Relaxed structures from a DFT study of a free-standing (110) film of 6 cation layers cut from tetragonal (P42/nmc) ZrO2; indexed on a 3.6 × 3.6 × 5.2 Å cell, with 1 HCl taken up on each face per 26 Å² cell

They can include metastable forms, forms that only their symmetry keeps from distorting, and reference structures, such as a clean host or a free molecule. Many lattices were held, and may come from another functional. Learned potentials proposed many of the starting structures, and made any amorphous part.

A film (2 Cl, 2 H, 24 O and 12 Zr atoms), relaxed in r2SCAN+rVV10:
40
Lattice="5.0837 0 0 0 5.2038 0 0 0 30.4" pbc="T T F"
Cl 1.498 3.343 6.996
H 3.008 1.983 7.129
O 3.532 1.432 7.745
O 4.146 4.09 7.921
Zr 4.898 2.543 8.88
Zr 2.765 4.962 8.913
O 1.301 1.27 9.857
O 1.261 3.868 9.997
O 3.848 1.004 10.214
O 3.792 3.603 10.322
Zr 2.384 2.401 11.301
Zr 0.128 5.059 11.324
O 1.229 1.064 12.561
O 1.363 3.665 12.593
O 3.684 1.81 12.751
O 4.01 4.434 12.812
Zr 2.588 0.157 13.945
Zr 5.05 2.771 13.934
O 3.811 1.227 15.207
O 1.27 1.714 15.201
O 3.809 3.82 15.202
O 1.266 4.323 15.197
Zr 5.043 0.158 16.46
Zr 2.566 2.775 16.473
O 3.615 4.438 17.591
O 3.922 1.813 17.671
O 1.304 1.095 17.836
O 1.171 3.695 17.799
Zr 0.151 2.443 19.099
Zr 2.428 5.108 19.07
O 3.841 3.649 20.085
O 3.773 1.048 20.198
O 1.288 3.924 20.396
O 1.237 1.326 20.542
Zr 2.727 2.597 21.523
Zr 4.866 5.012 21.491
O 3.48 4.143 22.481
O 4.092 1.483 22.659
H 4.613 2.033 23.279
Cl 1.044 3.397 23.404

A film (2 Cl, 2 H, 24 O and 12 Zr atoms), relaxed in r2SCAN+rVV10:
40
Lattice="5.0837 0 0 0 5.2038 0 0 0 31.1" pbc="T T F"
Cl 1.084 3.203 6.981
H 2.459 1.196 7.902
O 3.686 2.352 7.966
O 1.787 0.567 8.274
Zr 2.751 3.892 8.764
Zr 0.142 1.682 9.04
O 4.259 5.118 9.359
O 1.322 3.238 10.073
O 3.832 2.816 10.47
O 0.944 0.868 10.943
Zr 4.913 4.399 11.355
Zr 2.334 2.093 11.773
O 3.485 0.407 12.12
O 1.254 3.687 12.741
O 3.834 3.24 13.068
O 1.584 1.286 13.616
Zr 2.754 4.816 14.01
Zr 0.209 2.544 14.432
O 4.129 0.871 14.812
O 1.296 4.13 15.396
O 3.798 3.682 15.704
O 0.964 1.737 16.288
Zr 4.885 0.065 16.668
Zr 2.339 2.996 17.09
O 3.509 1.323 17.484
O 1.259 4.572 18.031
O 3.839 4.125 18.359
O 1.608 2.2 18.979
Zr 2.759 0.515 19.327
Zr 0.18 3.412 19.745
O 4.149 1.74 20.157
O 1.261 4.996 20.63
O 3.77 4.574 21.027
O 0.834 2.693 21.741
Zr 4.951 0.925 22.06
Zr 2.342 3.919 22.336
O 3.306 2.04 22.827
O 1.407 0.255 23.134
H 2.634 1.411 23.198
Cl 4.01 4.608 24.119

A film (2 Cl, 2 H, 24 O and 12 Zr atoms), relaxed in r2SCAN+rVV10:
40
Lattice="5.0837 0 0 0 5.2038 0 0 0 31.1" pbc="T T F"
Cl 1.501 4.611 7.009
H 4.697 1.012 7.832
O 3.978 0.33 7.905
O 0.793 2.078 8.379
Zr 4.939 3.824 8.782
Zr 2.307 0.988 9.059
O 3.388 2.692 9.378
O 1.23 4.56 10.088
O 3.819 4.987 10.45
O 1.635 1.718 10.985
Zr 2.739 3.43 11.362
Zr 0.202 0.503 11.778
O 4.168 2.209 12.113
O 1.296 4.116 12.75
O 3.795 4.573 13.06
O 0.94 1.301 13.641
Zr 4.881 2.99 14.011
Zr 2.336 0.058 14.436
O 3.483 1.744 14.796
O 1.25 3.671 15.404
O 3.836 4.128 15.696
O 1.603 0.852 16.304
Zr 2.751 2.538 16.664
Zr 0.205 4.81 17.089
O 4.147 1.294 17.459
O 1.291 3.227 18.04
O 3.79 3.683 18.35
O 0.918 0.387 18.987
Zr 4.885 2.093 19.322
Zr 2.348 4.371 19.738
O 3.451 0.879 20.115
O 1.267 2.813 20.65
O 3.857 3.241 21.012
O 1.698 5.109 21.722
Zr 2.779 1.609 22.041
Zr 0.147 3.977 22.319
O 4.293 0.519 22.721
O 1.108 2.267 23.194
H 0.389 1.585 23.267
Cl 3.585 3.189 24.091
